Relaxed point defects in SiSeTe3MgLi2 (Pna21)

Each is one defect in a periodic cell, named by the atoms that it adds and removes. Nearby atoms may have rearranged, and its site needn't be the most stable one. Unless it was free, the lattice is the bulk crystal's, which may come from another functional.

Mg in place of one Te atom (Li16Mg9Se8Si8Te23, charge +1, atomic moments summing to 0.5 μB), relaxed in r2SCAN:
64
Lattice="0 7.1243 -9.3496 0 -7.1243 -9.3496 -14.1514 0 0" pbc="T T T"
Li -7.425 -0.554 -17.264
Te -12.646 -1.042 -16.656
Te -12.158 2.183 -14.639
Li -2.211 0.648 -14.491
Li -9.508 2.918 -14.492
Te -4.856 1.532 -14.327
Te -1.943 -2.143 -14.028
Te -9.081 -1.378 -14.014
Mg -11.825 -0.556 -14.003
Mg -4.64 -2.927 -13.876
Li -13.896 -3.794 -13.309
Li -14.092 3.324 -13.073
Li -6.877 0.253 -12.977
Te -8.722 -5.008 -12.083
Si -8.159 -2.541 -11.976
Se -12.879 -1.856 -11.887
Se -5.928 -1.94 -11.891
Si -0.968 -1.122 -11.867
Te -8.608 2.153 -11.875
Te -1.455 1.367 -11.819
Si -8.159 4.627 -11.843
Li -11.635 -0.811 -9.85
Li -4.735 4.193 -9.86
Li -4.715 -2.865 -9.768
Te -9.049 -1.847 -9.714
Te -9.242 5.504 -9.733
Mg -13.832 -3.924 -9.61
Te -2.008 -2.082 -9.648
Li -11.947 4.784 -9.621
Te -2.148 5.22 -9.639
Te -11.992 1.92 -9.456
Mg -8.218 -4.521 -9.424
Te -5.024 1.405 -9.37
Te -5.334 -5.644 -9.299
Mg -2.539 -6.282 -9.198
Mg -2.302 0.759 -9.228
Mg -9.287 2.711 -9.219
Li -7.124 -0.348 -8.396
Si -13.165 -5.62 -7.578
Si -13.031 1.066 -7.34
Li -0.735 4.437 -7.35
Se -1.34 -5.238 -7.177
Te -12.692 -1.474 -7.249
Se -8.083 1.756 -7.159
Se -1.059 1.782 -7.224
Si -5.871 2.399 -7.218
Te -5.475 -2.234 -7.057
Te -5.405 4.869 -7.148
Se -8.2 -5.346 -7.022
Si -5.985 -4.698 -7.035
Li -1.073 -2.655 -6.913
Li -9.377 3.029 -5.367
Te -11.939 1.9 -5.24
Li -2.102 0.881 -5.063
Te -4.829 1.466 -5.11
Te -9.022 -1.504 -4.649
Mg -11.737 -0.866 -4.608
Te -2.098 -1.883 -4.479
Mg -4.726 -2.836 -4.411
Li -6.932 0.245 -3.824
Se -12.928 -1.847 -2.541
Se -5.968 -1.791 -2.433
Si -0.913 -1.058 -2.346
Te -1.116 1.562 -2.206

Mg in place of one Te atom (Li16Mg9Se8Si8Te23, charge +3, atomic moments summing to 0.5 μB), loosely relaxed in r2SCAN:
64
Lattice="0 7.1243 -9.3496 0 -7.1243 -9.3496 -14.1514 0 0" pbc="T T T"
Li -7.3 -0.579 -17.363
Si -12.982 0.97 -16.515
Se -8.124 1.694 -16.357
Te -12.717 -1.519 -16.339
Li -2.124 0.782 -14.629
Li -9.425 2.867 -14.521
Te -12.025 1.873 -14.385
Te -4.772 1.515 -14.345
Te -9.007 -1.448 -13.983
Mg -4.718 -3.019 -13.869
Te -2.032 -2.085 -13.947
Mg -11.712 -0.871 -13.746
Li -13.955 -3.829 -13.301
Li -13.973 3.403 -13.184
Li -6.796 0.258 -12.904
Si -8.136 -2.629 -11.949
Se -5.921 -2.001 -11.875
Si -1.045 -1.096 -11.854
Te -1.355 1.375 -11.921
Te -8.601 2.166 -11.9
Si -8.185 4.643 -11.887
Se -13.047 -1.987 -11.625
Li -4.805 4.249 -9.92
Li -4.879 -2.977 -9.78
Te -2.266 -1.895 -9.758
Li -11.525 -0.77 -9.842
Te -9.234 5.536 -9.758
Te -9.038 -1.94 -9.692
Te -2.134 5.192 -9.735
Li -11.94 4.833 -9.577
Te -5.124 1.459 -9.507
Te -12.015 1.931 -9.535
Mg -8.297 -4.638 -9.404
Mg -2.42 1.04 -9.399
Mg -2.492 -6.325 -9.268
Te -5.26 -5.716 -9.295
Mg -9.282 2.75 -9.254
Mg -14.091 -3.298 -9.167
Li -7.151 -0.39 -8.372
Se -0.931 -5.149 -7.489
Si -12.996 1.057 -7.425
Te -12.644 -1.512 -7.259
Si -5.873 2.405 -7.3
Li -0.973 4.265 -7.327
Se -1.112 1.57 -7.226
Se -8.084 1.778 -7.21
Te -5.313 4.848 -7.163
Si -5.924 -4.741 -7.051
Te -5.441 -2.267 -7.082
Li -1.243 -1.062 -7.016
Li -9.318 2.976 -5.353
Te -11.965 1.921 -5.309
Te -4.853 1.402 -5.214
Li -2.189 0.93 -4.893
Te -9.045 -1.546 -4.724
Te -2.034 -1.955 -4.488
Mg -11.679 -0.751 -4.512
Mg -4.735 -2.849 -4.427
Li -6.959 0.217 -3.927
Te -8.703 2.035 -2.727
Se -12.929 -1.774 -2.523
Se -6 -1.759 -2.494
Si -0.922 -1.03 -2.407
Te -1.196 1.495 -2.309

Mg in place of one Te atom (Li16Mg9Se8Si8Te23, charge -1, atomic moments summing to 0.3 μB), relaxed in r2SCAN:
64
Lattice="0 7.1243 -9.3496 0 -7.1243 -9.3496 -14.1514 0 0" pbc="T T T"
Li -7.211 -0.315 -17.936
Te -12.452 -1.11 -16.673
Si -12.999 1.421 -16.438
Se -1.172 1.612 -16.146
Li -9.359 2.724 -14.489
Te -5.065 1.485 -14.44
Li -2.424 0.525 -14.304
Te -9.133 -1.591 -14.095
Te -11.994 2.008 -14.141
Mg -11.833 -0.725 -13.959
Mg -4.7 -2.884 -13.896
Te -1.956 -2.26 -13.843
Li -7.069 0.198 -13.104
Li -13.938 -3.911 -12.994
Li -0.042 3.21 -13.009
Si -8.199 -2.513 -11.961
Se -5.983 -1.883 -11.899
Si -8.176 4.615 -11.919
Te -8.67 -4.984 -11.818
Se -12.978 -1.732 -11.835
Si -1.078 -1.179 -11.734
Te -1.587 1.275 -11.721
Te -8.59 2.147 -11.733
Te -0.016 -5.329 -10.715
Li -11.826 -0.507 -9.951
Te -2.065 5.307 -9.994
Li -4.772 -2.973 -9.883
Te -9.201 -1.465 -9.885
Te -9.356 5.613 -9.919
Li -4.641 4.35 -9.826
Te -2.176 -2.012 -9.609
Te -5.111 1.54 -9.371
Te -4.905 -5.739 -9.329
Te -12.221 2.161 -9.294
Mg -9.404 -4.194 -9.216
Mg -9.494 2.902 -9.175
Mg -2.033 -6.31 -9.052
Mg -12.473 -4.03 -9.068
Mg -2.462 0.717 -9.123
Li -7.174 -0.267 -8.458
Li -0.165 4.074 -8.344
Se -8.176 -5.36 -7.287
Si -5.957 -4.721 -7.277
Te -12.673 -1.541 -7.311
Si -13.115 1.014 -7.265
Li -1.05 -2.969 -7.168
Te -5.563 -2.243 -7.232
Se -8.221 1.807 -7.191
Si -6.006 2.469 -7.22
Se -1.15 1.692 -7.124
Te -5.568 4.937 -7.139
Li -9.47 2.762 -5.162
Li -2.188 0.347 -5.128
Te -4.92 1.498 -5.132
Te -12.064 1.719 -5.109
Te -2.141 -2.381 -4.757
Te -8.979 -1.604 -4.781
Mg -4.792 -2.893 -4.569
Mg -11.719 -1.073 -4.632
Li -6.955 0.245 -3.725
Si -0.99 -0.762 -2.833
Se -13.046 -1.9 -2.655
Se -5.968 -1.843 -2.513
Li -12.334 -0.388 -0.778

Mg in place of one Si atom (Li16Mg9Se8Si7Te24, charge -2), relaxed in r2SCAN:
64
Lattice="0 7.1243 -9.3496 0 -7.1243 -9.3496 -14.1514 0 0" pbc="T T T"
Li -7.363 -0.253 -17.596
Mg -13.198 1.058 -16.555
Te -12.359 -1.575 -16.512
Li -2.405 0.73 -14.618
Te -5.086 1.602 -14.459
Te -12 2.121 -14.29
Li -9.418 2.79 -14.336
Te -1.968 -2.027 -14.12
Te -9.059 -1.456 -14.003
Mg -11.809 -0.597 -13.992
Mg -4.637 -2.731 -13.889
Li -7.001 0.269 -13.048
Li -13.954 3.226 -12.866
Li -13.348 -4.248 -12.025
Si -1.088 -1.079 -11.981
Te -8.575 -4.909 -11.877
Si -8.11 -2.446 -11.907
Se -13.016 -1.64 -11.936
Te -1.642 1.383 -11.854
Se -5.896 -1.781 -11.847
Si -8.089 4.635 -11.834
Te -8.495 2.169 -11.667
Li -4.739 -2.908 -9.837
Te -2.086 -2.019 -9.847
Te -9.151 -1.532 -9.791
Li -11.871 -0.812 -9.81
Li -4.743 4.288 -9.804
Te -9.232 5.555 -9.775
Te -2.121 5.164 -9.657
Li -11.902 6.554 -9.704
Te -12.199 -4.951 -9.586
Te -5.261 -5.663 -9.365
Mg -9.589 -4.275 -9.292
Te -5.041 1.508 -9.28
Te -12.172 1.942 -9.309
Mg -2.326 0.714 -9.212
Mg -2.512 -6.308 -9.145
Mg -9.533 2.841 -9.127
Li -0.153 -3.411 -8.395
Li -7.173 -0.238 -8.39
Li -0.043 3.874 -8.216
Se -8.331 -5.191 -7.19
Se -1.438 -5.216 -7.204
Si -6.106 -4.615 -7.241
Te -5.517 -2.162 -7.179
Se -1.12 1.689 -7.16
Si -6.001 2.501 -7.176
Te -12.637 -1.473 -7.112
Si -13.066 1.001 -7.147
Se -8.208 1.83 -7.13
Te -5.575 4.975 -7.148
Li -9.477 2.929 -5.15
Li -2.261 0.688 -5.116
Te -4.922 1.625 -5.07
Te -12.021 1.829 -5.001
Te -1.961 -2.091 -4.582
Te -9.01 -1.539 -4.619
Mg -4.669 -2.802 -4.549
Mg -11.768 -0.934 -4.487
Li -6.938 0.291 -3.725
Se -5.885 -1.788 -2.502
Te -1.625 1.403 -2.457
Se -13.056 -1.716 -2.379
Si -1.111 -1.066 -2.444

Mg in place of one Si atom (Li16Mg9Se8Si7Te24, charge -1, atomic moments summing to 0.6 μB), relaxed in r2SCAN:
64
Lattice="0 7.1243 -9.3496 0 -7.1243 -9.3496 -14.1514 0 0" pbc="T T T"
Li -7.328 -0.258 -17.617
Te -12.403 -1.609 -16.516
Mg -13.229 1.01 -16.535
Li -2.428 0.737 -14.587
Te -5.093 1.614 -14.446
Li -9.362 2.866 -14.447
Te -11.923 2.079 -14.229
Te -1.943 -2.012 -14.137
Te -9.045 -1.47 -14.032
Mg -11.791 -0.689 -13.977
Mg -4.618 -2.741 -13.901
Li -7.003 0.253 -13.07
Li -13.965 3.237 -12.883
Li -13.339 -4.251 -12.02
Si -1.09 -1.081 -11.979
Te -8.567 -4.918 -11.877
Si -8.106 -2.451 -11.921
Se -5.898 -1.783 -11.87
Se -13.015 -1.648 -11.91
Te -1.625 1.382 -11.846
Si -8.132 4.659 -11.84
Te -8.585 2.176 -11.716
Te -2.106 -2.026 -9.858
Li -4.764 -2.893 -9.84
Te -9.155 -1.524 -9.814
Li -11.869 -0.817 -9.799
Li -4.738 4.29 -9.8
Te -9.242 5.547 -9.75
Li -11.905 6.554 -9.74
Te -2.121 5.185 -9.639
Te -12.176 -4.941 -9.495
Te -5.235 -5.65 -9.359
Mg -9.544 -4.261 -9.297
Te -5.083 1.515 -9.32
Te -12.174 1.935 -9.316
Mg -2.358 0.702 -9.217
Mg -2.493 -6.29 -9.111
Mg -9.538 2.831 -9.102
Li -0.175 -3.38 -8.371
Li -7.18 -0.249 -8.392
Li -0.082 3.813 -8.281
Se -8.308 -5.207 -7.214
Si -6.088 -4.605 -7.239
Te -5.521 -2.151 -7.171
Se -1.133 1.677 -7.166
Si -5.999 2.499 -7.188
Se -1.417 -5.196 -7.149
Te -12.626 -1.469 -7.106
Si -13.076 1.004 -7.149
Se -8.202 1.814 -7.128
Te -5.567 4.972 -7.15
Li -9.451 2.907 -5.156
Li -2.249 0.697 -5.101
Te -4.912 1.619 -5.081
Te -12.024 1.861 -5.011
Te -1.965 -2.078 -4.564
Te -9.038 -1.502 -4.619
Mg -4.675 -2.789 -4.544
Mg -11.788 -0.885 -4.476
Li -6.924 0.284 -3.739
Se -5.922 -1.81 -2.49
Se -13.054 -1.716 -2.379
Si -1.111 -1.058 -2.429
Te -1.589 1.418 -2.418

Si in place of one Se atom (Li16Mg8Se7Si9Te24, charge -2), relaxed in r2SCAN:
64
Lattice="0 7.1243 -9.3496 0 -7.1243 -9.3496 -14.1514 0 0" pbc="T T T"
Li -7.22 -0.261 -17.738
Te -12.495 -1.373 -16.498
Si -13.298 1.206 -16.499
Li -2.374 0.592 -14.525
Te -5.011 1.572 -14.39
Te -11.911 2.043 -14.434
Li -9.326 2.845 -14.432
Li -0.321 2.954 -14.073
Te -1.95 -2.137 -13.975
Te -9.074 -1.516 -13.959
Mg -11.801 -0.663 -13.921
Mg -4.656 -2.788 -13.823
Li -6.999 0.242 -13.071
Li -13.97 -3.881 -12.863
Se -13.012 -1.669 -11.868
Si -1.082 -1.026 -11.884
Te -8.588 -4.955 -11.801
Si -8.133 -2.489 -11.845
Se -5.923 -1.809 -11.797
Te -1.525 1.439 -11.826
Si -8.146 4.62 -11.816
Te -8.571 2.146 -11.73
Li -4.691 -2.901 -9.778
Te -2.061 -1.955 -9.751
Li -11.864 -0.768 -9.763
Li -4.729 4.298 -9.767
Li -11.907 6.499 -9.783
Te -9.168 -1.582 -9.723
Te -2.121 5.161 -9.67
Te -9.23 5.515 -9.719
Te -5.108 -5.663 -9.315
Te -12.131 -5.045 -9.349
Te -5.046 1.514 -9.274
Te -12.178 2.011 -9.306
Mg -9.5 -4.339 -9.174
Mg -2.303 0.792 -9.207
Mg -9.503 2.781 -9.14
Mg -2.297 -6.292 -8.957
Li -0.084 -3.407 -8.45
Li -7.143 -0.275 -8.393
Li -0.068 3.934 -8.262
Si -6.004 -4.67 -7.199
Si -5.995 2.486 -7.156
Se -8.214 -5.309 -7.148
Te -5.529 -2.192 -7.119
Te -12.65 -1.41 -7.082
Si -13.059 1.062 -7.149
Se -8.198 1.791 -7.13
Se -1.11 1.765 -7.137
Te -5.559 4.957 -7.088
Si -1.243 -5.15 -6.958
Li -2.259 0.789 -5.064
Li -9.412 2.855 -5.107
Te -4.945 1.592 -5.038
Te -12.029 1.935 -5.009
Te -2.025 -1.962 -4.599
Te -9.06 -1.506 -4.588
Mg -4.67 -2.822 -4.494
Mg -11.818 -0.832 -4.449
Li -6.946 0.253 -3.68
Se -5.936 -1.83 -2.461
Se -13.056 -1.75 -2.42
Si -1.087 -1.065 -2.438
Te -1.586 1.405 -2.386

Si in place of one Te atom (Li16Mg8Se8Si9Te23, charge -2), loosely relaxed in r2SCAN:
64
Lattice="0 7.1243 -9.3496 0 -7.1243 -9.3496 -14.1514 0 0" pbc="T T T"
Li -7.205 -0.272 -17.661
Si -13.066 1.067 -16.58
Te -12.589 -1.399 -16.433
Li -2.308 0.704 -14.541
Te -4.935 1.661 -14.457
Te -12.015 2.024 -14.481
Li -9.344 2.912 -14.515
Te -1.98 -2.09 -14.116
Mg -4.691 -2.814 -13.885
Mg -11.652 -0.694 -13.852
Te -8.993 -1.383 -13.809
Li -13.973 -3.866 -13.246
Li -6.855 0.274 -13.015
Li -13.955 3.219 -12.939
Si -1.096 -1.15 -11.96
Se -13.037 -1.769 -11.932
Se -5.752 -1.74 -11.88
Te -1.582 1.321 -11.825
Te -8.574 2.172 -11.847
Si -8.102 4.64 -11.84
Te -8.59 -4.788 -11.652
Si -8.082 -2.198 -11.44
Li -4.747 -2.874 -9.903
Li -4.678 4.137 -9.85
Te -2.074 -2.096 -9.829
Li -12.408 -0.568 -9.798
Te -2.035 5.128 -9.774
Li -11.802 6.293 -9.804
Te -9.141 5.494 -9.706
Te -12.153 -5.213 -9.394
Te -12.199 2.185 -9.394
Te -5.052 -5.653 -9.317
Te -5.116 1.394 -9.29
Mg -2.333 -6.366 -9.226
Mg -9.576 -4.058 -9.159
Mg -2.391 0.638 -9.172
Mg -9.478 2.728 -9.214
Li -14.068 -3.239 -8.46
Te -10.231 -1.437 -8.506
Li -0.109 3.754 -8.224
Li -7.782 -0.464 -7.817
Si -12.929 0.862 -7.3
Se -1.117 -5.361 -7.197
Se -8.207 -5.241 -7.22
Si -6.006 -4.61 -7.231
Te -5.56 -2.129 -7.249
Si -12.558 -1.455 -7.24
Se -1.048 1.556 -7.19
Si -5.971 2.462 -7.187
Te -5.435 4.929 -7.201
Se -8.208 1.969 -7.074
Li -2.299 0.658 -5.175
Te -11.94 1.981 -5.196
Te -4.964 1.549 -5.044
Li -9.322 3.02 -4.924
Mg -11.801 -0.828 -4.79
Te -1.928 -2.111 -4.683
Mg -4.697 -2.697 -4.594
Te -8.998 -1.452 -4.583
Li -6.981 0.404 -3.445
Se -12.957 -1.715 -2.585
Si -1.011 -1.094 -2.564
Se -5.881 -1.82 -2.469
Te -1.501 1.374 -2.514

Si in place of one Te atom (Li16Mg8Se8Si9Te23, charge -1, atomic moments summing to 0.5 μB), loosely relaxed in r2SCAN:
64
Lattice="0 7.1243 -9.3496 0 -7.1243 -9.3496 -14.1514 0 0" pbc="T T T"
Li -7.169 -0.266 -17.656
Si -13.078 1.062 -16.602
Te -12.62 -1.409 -16.473
Li -2.276 0.692 -14.56
Te -4.908 1.633 -14.46
Te -12.004 2.002 -14.505
Li -9.376 3.004 -14.527
Te -2.005 -2.089 -14.08
Mg -4.695 -2.833 -13.851
Te -9.046 -1.371 -13.949
Mg -11.772 -0.724 -13.891
Li -14 -3.887 -13.258
Li -6.863 0.32 -13.035
Li -13.965 3.246 -13.019
Se -13.041 -1.806 -11.924
Si -1.096 -1.141 -11.939
Te -1.547 1.334 -11.853
Te -8.574 2.192 -11.887
Si -8.115 -2.381 -11.845
Se -5.885 -1.765 -11.835
Si -8.061 4.645 -11.809
Te -8.707 -4.802 -11.629
Li -12.266 -0.557 -9.872
Li -4.775 -2.832 -9.829
Te -2.106 -2.063 -9.817
Li -4.659 4.22 -9.803
Te -2.023 5.153 -9.78
Li -11.776 6.275 -9.834
Te -9.099 5.466 -9.673
Te -12.174 -5.223 -9.424
Te -12.141 2.185 -9.447
Te -5.077 -5.615 -9.329
Te -5.05 1.496 -9.313
Mg -2.344 -6.346 -9.236
Mg -2.364 0.689 -9.201
Mg -9.417 2.673 -9.222
Mg -9.642 -4.111 -9.023
Li -14.067 -3.222 -8.503
Te -10.096 -1.437 -8.485
Li -0.097 3.731 -8.299
Si -12.881 0.875 -7.363
Si -12.494 -1.454 -7.318
Se -8.203 -5.273 -7.16
Se -1.114 -5.342 -7.213
Si -6.006 -4.61 -7.209
Te -5.598 -2.119 -7.197
Se -0.99 1.55 -7.222
Si -5.948 2.474 -7.199
Se -8.175 1.942 -7.072
Te -5.459 4.952 -7.123
Li -7.964 -0.635 -6.98
Li -2.261 0.666 -5.2
Te -11.945 1.988 -5.227
Te -4.936 1.546 -5.063
Li -9.357 2.97 -5.024
Mg -11.881 -0.816 -4.815
Te -1.917 -2.104 -4.702
Mg -4.657 -2.735 -4.582
Te -9.063 -1.359 -4.471
Li -6.897 0.429 -3.401
Se -12.964 -1.712 -2.603
Si -1.016 -1.083 -2.576
Se -5.857 -1.806 -2.478
Te -1.517 1.38 -2.525

Si in place of one Li atom (Li15Mg8Se8Si9Te24, charge +3), loosely relaxed in r2SCAN:
64
Lattice="0 7.1243 -9.3496 0 -7.1243 -9.3496 -14.1514 0 0" pbc="T T T"
Li -7.233 -0.344 -17.466
Te -12.788 -1.226 -16.453
Si -13.032 1.221 -16.458
Li -9.267 2.938 -14.452
Te -5.079 1.623 -14.395
Te -11.978 2.093 -14.381
Li -2.606 0.572 -14.176
Te -8.95 -1.448 -14.124
Te -1.949 -2.132 -13.969
Mg -4.708 -2.928 -13.854
Mg -11.603 -0.68 -13.918
Li -13.956 -3.934 -13.224
Li -14.094 3.234 -12.97
Li -6.947 0.334 -12.863
Si -0.858 -1.164 -11.952
Si -8.154 -2.445 -11.947
Se -5.921 -1.863 -11.856
Se -12.835 -1.843 -11.934
Te -8.76 -4.886 -11.806
Te -8.723 2.202 -11.763
Si -8.174 4.653 -11.841
Se -13.082 5.27 -11.759
Te -1.487 1.24 -11.702
Li -11.76 -0.527 -10.03
Te -9.164 -1.398 -9.865
Li -5.019 -3.007 -9.787
Li -4.777 4.175 -9.825
Te -1.87 -2.175 -9.741
Te -2.203 5.275 -9.667
Te -9.168 5.614 -9.712
Li -11.843 5.847 -9.695
Mg -2.474 -6.209 -9.283
Te -5.198 -5.704 -9.301
Te -12.315 -4.771 -9.311
Te -5.107 1.393 -9.343
Te -12.195 2.131 -9.292
Mg -9.366 -4.073 -9.204
Mg -2.447 0.715 -9.109
Mg -9.41 2.863 -9.12
Si -14.109 -3.185 -8.4
Li -0.274 3.817 -8.395
Li -7.208 -0.301 -8.283
Se -8.28 -5.21 -7.188
Se -1.058 -4.918 -7.233
Si -6.048 -4.611 -7.2
Te -5.475 -2.169 -7.168
Te -12.609 -1.481 -7.236
Si -13.162 1.105 -7.242
Si -5.957 2.416 -7.182
Se -1.196 1.692 -7.105
Se -8.18 1.811 -7.135
Te -5.414 4.867 -7.132
Te -11.961 1.757 -5.151
Li -9.346 2.91 -5.172
Li -2.341 0.616 -5.056
Te -4.958 1.474 -5.06
Te -1.992 -2.12 -4.562
Te -9.016 -1.44 -4.635
Mg -4.747 -2.76 -4.494
Mg -11.703 -0.897 -4.306
Li -6.949 0.343 -3.514
Si -1.111 -1.082 -2.453
Te -1.447 1.407 -2.481
Se -5.971 -1.832 -2.437

Si in place of one Li atom (Li15Mg8Se8Si9Te24, charge +2, atomic moments summing to 0.5 μB), loosely relaxed in r2SCAN:
64
Lattice="0 7.1243 -9.3496 0 -7.1243 -9.3496 -14.1514 0 0" pbc="T T T"
Li -7.242 -0.334 -17.537
Si -12.995 1.178 -16.458
Te -12.778 -1.291 -16.379
Te -4.971 1.613 -14.378
Li -9.326 2.91 -14.441
Li -2.416 0.679 -14.334
Te -12.007 2.047 -14.333
Te -1.984 -2.091 -13.962
Te -9.046 -1.464 -14.048
Mg -4.708 -2.877 -13.852
Mg -11.719 -0.724 -13.794
Li -13.976 -3.894 -13.206
Li -6.946 0.32 -12.953
Li -14.074 3.261 -12.955
Si -8.157 -2.464 -11.916
Si -1.019 -1.138 -11.863
Te -8.697 -4.918 -11.821
Se -12.984 -1.858 -11.799
Se -5.938 -1.839 -11.85
Te -8.68 2.19 -11.77
Si -8.178 4.649 -11.842
Te -1.533 1.308 -11.738
Se -13.052 5.299 -11.738
Li -11.773 -0.62 -9.911
Li -4.921 -2.969 -9.799
Te -9.167 -1.498 -9.802
Li -4.785 4.238 -9.808
Te -2.117 -2.029 -9.69
Te -2.172 5.26 -9.668
Te -9.204 5.582 -9.717
Li -11.878 6.18 -9.695
Mg -2.428 -6.223 -9.258
Te -5.154 -5.68 -9.287
Te -12.026 -5.066 -9.279
Te -5.146 1.459 -9.343
Te -12.2 2.074 -9.333
Mg -9.28 -4.198 -9.175
Mg -2.473 0.807 -9.142
Mg -9.451 2.833 -9.138
Si -14.073 -3.247 -8.718
Li -0.204 3.827 -8.382
Li -7.207 -0.29 -8.304
Se -0.992 -4.944 -7.334
Si -13.16 1.033 -7.279
Si -5.983 -4.623 -7.159
Te -12.656 -1.536 -7.247
Si -5.996 2.458 -7.185
Se -8.2 -5.255 -7.119
Te -5.48 -2.163 -7.136
Se -1.18 1.711 -7.13
Se -8.209 1.816 -7.131
Te -5.474 4.913 -7.121
Te -12.006 1.743 -5.167
Li -9.394 2.894 -5.159
Li -2.321 0.651 -5.08
Te -4.955 1.518 -5.082
Te -1.971 -2.09 -4.564
Te -9.041 -1.469 -4.64
Mg -4.716 -2.76 -4.479
Mg -11.747 -0.927 -4.382
Li -6.944 0.328 -3.594
Te -1.445 1.427 -2.468
Se -5.977 -1.808 -2.447
Si -1.083 -1.067 -2.45

Si in place of one Mg atom (Li16Mg7Se8Si9Te24, charge +2), relaxed in r2SCAN:
64
Lattice="0 7.1243 -9.3496 0 -7.1243 -9.3496 -14.1514 0 0" pbc="T T T"
Li -7.079 -0.313 -17.925
Te -12.515 -1.387 -16.497
Si -12.953 1.068 -16.479
Te -5.109 1.52 -14.57
Li -2.316 0.762 -14.538
Li -9.388 2.947 -14.518
Te -11.961 1.97 -14.377
Te -2.034 -2.006 -14.029
Te -9.073 -1.555 -13.886
Mg -4.734 -2.719 -13.836
Mg -11.8 -0.787 -13.826
Li -14.118 -3.788 -13.159
Li -14.052 3.27 -13.086
Li -6.995 0.313 -12.943
Si -1.121 -1.036 -11.896
Si -8.166 4.614 -11.893
Si -8.13 -2.488 -11.788
Se -13.079 -1.759 -11.843
Te -1.602 1.43 -11.832
Te -8.732 2.163 -11.834
Se -5.94 5.198 -11.833
Se -5.972 -1.767 -11.732
Te -8.588 -4.987 -11.506
Li -11.836 6.339 -9.852
Li -4.706 -2.836 -9.799
Te -2.132 -1.935 -9.768
Li -12.013 -0.664 -9.811
Li -4.766 4.218 -9.769
Te -2.13 5.114 -9.764
Te -9.187 5.578 -9.795
Te -9.296 -1.791 -9.599
Te -5.046 -5.601 -9.43
Te -11.941 -5.011 -9.313
Te -5.123 1.483 -9.277
Te -12.195 2.085 -9.307
Mg -2.333 -6.402 -9.206
Si -9.463 -4.333 -9.206
Mg -2.388 0.807 -9.178
Mg -9.502 2.85 -9.197
Li -7.191 -0.286 -8.303
Li -0.169 3.854 -8.301
Li -0.294 -3.053 -8.097
Se -8.316 -5.219 -7.376
Si -5.969 -4.574 -7.35
Se -0.99 -5.367 -7.241
Si -13.066 1.093 -7.168
Se -8.249 1.817 -7.2
Si -6.042 2.514 -7.179
Te -5.496 -2.145 -7.139
Te -12.527 -1.373 -7.113
Se -1.126 1.725 -7.116
Te -5.593 4.982 -7.111
Li -9.506 2.935 -5.347
Li -2.374 0.731 -5.078
Te -5.054 1.661 -5.006
Te -12.05 2.001 -5.036
Te -1.997 -2.059 -4.673
Te -9.044 -1.462 -4.662
Mg -4.67 -2.903 -4.505
Mg -11.765 -0.739 -4.47
Li -6.866 0.06 -3.782
Se -13.022 -1.801 -2.499
Si -1.07 -1.107 -2.527
Te -1.437 1.38 -2.42

Si in place of one Mg atom (Li16Mg7Se8Si9Te24, charge +1, atomic moments summing to 0.6 μB), relaxed in r2SCAN:
64
Lattice="0 7.1243 -9.3496 0 -7.1243 -9.3496 -14.1514 0 0" pbc="T T T"
Li -7.122 -0.294 -17.909
Te -12.559 -1.392 -16.482
Si -13.006 1.068 -16.5
Li -2.32 0.736 -14.509
Te -5.052 1.533 -14.51
Li -9.381 2.928 -14.537
Te -11.987 1.981 -14.4
Te -2.023 -2.03 -14.005
Te -9.068 -1.531 -13.938
Mg -4.73 -2.764 -13.849
Mg -11.785 -0.773 -13.829
Li -14.088 -3.798 -13.128
Li -14.034 3.279 -13.065
Li -6.987 0.287 -12.968
Si -1.116 -1.05 -11.873
Si -8.174 4.616 -11.882
Si -8.164 -2.487 -11.82
Se -5.976 -1.806 -11.782
Se -13.069 -1.749 -11.832
Te -1.579 1.42 -11.821
Te -8.704 2.159 -11.843
Te -8.649 -4.989 -11.693
Li -4.744 -2.834 -9.798
Li -11.946 -0.679 -9.805
Li -4.775 4.24 -9.782
Te -2.131 5.131 -9.758
Te -9.199 5.53 -9.764
Li -11.828 6.384 -9.825
Te -2.14 -1.941 -9.742
Te -9.252 -1.617 -9.674
Te -5.066 -5.605 -9.401
Te -12.018 -5.032 -9.295
Te -5.115 1.494 -9.313
Te -12.201 2.079 -9.318
Mg -2.356 -6.38 -9.197
Si -9.444 -4.293 -9.241
Mg -2.391 0.806 -9.175
Mg -9.488 2.797 -9.196
Li -7.179 -0.283 -8.344
Li -0.152 3.859 -8.324
Li -0.252 -3.117 -8.149
Se -8.266 -5.273 -7.314
Si -5.989 -4.618 -7.292
Se -1.055 -5.371 -7.199
Si -13.072 1.098 -7.175
Se -8.228 1.802 -7.181
Si -6.026 2.499 -7.196
Te -5.528 -2.172 -7.125
Te -12.561 -1.367 -7.108
Se -1.131 1.748 -7.124
Te -5.586 4.97 -7.119
Li -9.414 2.876 -5.216
Li -2.342 0.707 -5.105
Te -4.997 1.618 -5.056
Te -12.036 2.013 -5.056
Te -1.995 -2.07 -4.655
Te -9.046 -1.454 -4.647
Mg -4.688 -2.872 -4.5
Mg -11.761 -0.728 -4.477
Li -6.906 0.183 -3.702
Se -5.952 -1.888 -2.48
Se -13.02 -1.77 -2.488
Si -1.072 -1.094 -2.522
Te -1.481 1.386 -2.438
